Relaxed surfaces of CaMg2F6 (P-31m)

Miller indices refer to the conventional cell with roughly a = 5.2 Å, c = 4.7 Å. A slab's termination, or an adsorbate's site, needn't be the most stable one. Unless it was free, the lattice is the bulk crystal's, which may come from another functional.

A (10-11) slab (4 Ca, 24 F and 8 Mg atoms), relaxed in r2SCAN:
36
Lattice="5.1723 0 0 2.5862 6.5972 0 0 0 27.2853" pbc="T T F"
F 4.12 5.866 7.555
F 0.799 2.013 7.833
Mg 5.265 0.299 8.245
F 6.857 5.137 8.402
Ca 2.522 3.042 8.723
F 3.498 0.966 8.774
Mg 5.168 5.795 9.162
F 4.419 3.99 9.618
F 0.967 0.086 9.982
F 1.681 2.947 10.791
F 5.95 5.591 11.005
Mg 5.178 3.807 11.425
F 4.263 2.063 11.74
Ca 2.579 6.574 12.023
F 3.525 4.51 12.253
Mg 2.598 2.782 12.54
F 1.839 0.993 12.921
F 6.108 3.66 13.174
F 6.823 6.493 14.112
F 3.333 2.563 14.364
Mg 2.574 0.773 14.745
F 4.234 5.643 15.032
Ca 5.179 3.579 15.263
F 0.909 1.493 15.546
Mg 2.58 6.346 15.86
F 1.808 4.562 16.281
F 3.491 0.609 16.494
F 4.206 3.47 17.304
F 3.339 6.163 17.667
Mg 2.591 4.358 18.124
F 1.674 2.59 18.511
Ca 2.651 0.514 18.562
F 6.073 5.016 18.884
Mg 5.08 3.257 19.04
F 4.373 1.543 19.452
F 3.639 4.287 19.73

A (2-1-12) slab (6 Ca, 36 F and 12 Mg atoms), relaxed in r2SCAN:
54
Lattice="7.086 0 0 0 8.9587 0 0 0 26.4381" pbc="T T F"
F 7.027 0 7.618
F 2.148 1.552 8.51
F 2.148 7.407 8.51
Ca 3.681 0 8.87
Mg 0.288 1.408 8.86
Mg 0.288 7.551 8.86
F 5.38 1.571 9.111
F 5.38 7.387 9.111
F 4.889 4.479 9.309
F 0.248 3.012 9.983
F 0.248 5.947 9.983
F 0.416 0 10.227
Mg 5.358 3.013 10.449
Mg 5.358 5.946 10.449
Ca 1.9 4.479 10.562
F 3.421 2.861 10.946
F 3.421 6.098 10.946
F 3.384 0 11.088
F 5.643 4.479 11.785
F 5.495 1.638 11.932
F 5.495 7.32 11.932
Ca 7.028 0 12.431
Mg 3.555 1.499 12.353
Mg 3.555 7.46 12.353
F 1.593 1.58 12.697
F 1.593 7.379 12.697
F 1.431 4.479 12.777
F 3.767 0 13.662
F 3.605 2.9 13.741
F 3.605 6.059 13.741
Ca 5.256 4.479 14.007
Mg 1.643 2.98 14.085
Mg 1.643 5.979 14.085
F 6.789 2.841 14.507
F 6.789 6.118 14.507
F 6.641 0 14.653
F 1.814 4.479 15.35
F 1.777 1.618 15.492
F 1.777 7.34 15.492
Ca 3.298 0 15.876
Mg 6.927 1.466 15.989
Mg 6.927 7.492 15.989
F 4.783 4.479 16.211
F 4.951 1.467 16.455
F 4.951 7.491 16.455
F 0.309 0 17.129
F 6.904 2.908 17.328
F 6.904 6.051 17.328
Mg 4.91 3.071 17.578
Ca 1.517 4.479 17.568
Mg 4.91 5.887 17.578
F 3.05 2.927 17.928
F 3.05 6.031 17.928
F 5.257 4.479 18.82

A (20-23) slab (8 Ca, 48 F and 16 Mg atoms), relaxed in r2SCAN:
72
Lattice="5.1723 0 0 2.5862 16.5655 0 0 0 25.367" pbc="T T F"
F 2.925 11.903 7.465
F 2.074 8.431 7.644
F 4.011 16.435 7.661
Mg 2.341 10.22 8.115
F 6.756 15.819 8.211
F 0.858 2.644 8.326
Ca 2.741 13.911 8.264
Mg 5.231 0.956 8.484
F 4.1 6.529 8.694
F 5.888 10.788 8.809
F 3.468 1.55 9.084
F 4.618 14.398 9.246
Mg 5.161 16.339 9.227
Mg 2.559 7.487 9.285
Ca 2.493 3.636 9.423
F 1.61 5.677 9.405
F 3.281 9.443 9.616
F 0.915 0.377 10.149
F 6.992 13.316 10.171
Mg 5.107 6.236 10.284
F 6.074 7.986 10.318
F 4.403 4.333 10.452
Ca 5.154 10.028 10.711
F 4.331 12.192 10.942
F 5.998 15.795 10.943
Mg 5.286 13.928 11.021
F 3.469 7.009 11.131
F 1.673 3.092 11.448
F 1.815 10.946 11.788
Mg 2.681 12.726 11.859
F 3.628 14.476 11.952
F 5.881 5.683 12.092
F 4.267 2.059 12.237
Mg 5.16 3.844 12.208
Ca 2.607 16.513 12.25
F 4.125 9.543 12.708
F 6.22 13.489 12.659
F 3.491 4.407 13.13
Ca 2.565 6.518 13.117
Mg 2.599 2.622 13.159
F 1.877 0.783 13.275
F 1.544 8.556 13.415
Mg 2.491 10.306 13.508
F 3.358 12.085 13.579
F 0.914 3.373 13.919
F 6.876 16.022 14.236
Mg 5.058 9.104 14.346
F 4.346 7.237 14.424
F 6.013 10.84 14.425
Ca 5.191 13.003 14.656
F 3.355 2.133 14.915
F 4.271 15.045 15.049
Mg 2.651 0.23 15.083
F 1.671 6.089 15.218
F 3.353 9.715 15.196
F 7.064 13.589 15.751
Ca 5.266 2.83 15.944
F 0.976 0.789 15.962
Mg 5.183 6.692 16.14
F 5.727 8.633 16.121
Mg 2.613 15.545 16.082
F 4.29 4.915 16.282
F 4.457 12.243 16.558
F 6.244 16.503 16.673
Mg 2.527 5.51 16.883
F 1.728 3.822 17.041
Ca 2.431 9.121 17.103
F 3.588 7.212 17.156
Mg 2.831 12.811 17.252
F 1.162 6.596 17.706
F 3.099 14.601 17.723
F 2.247 11.128 17.902
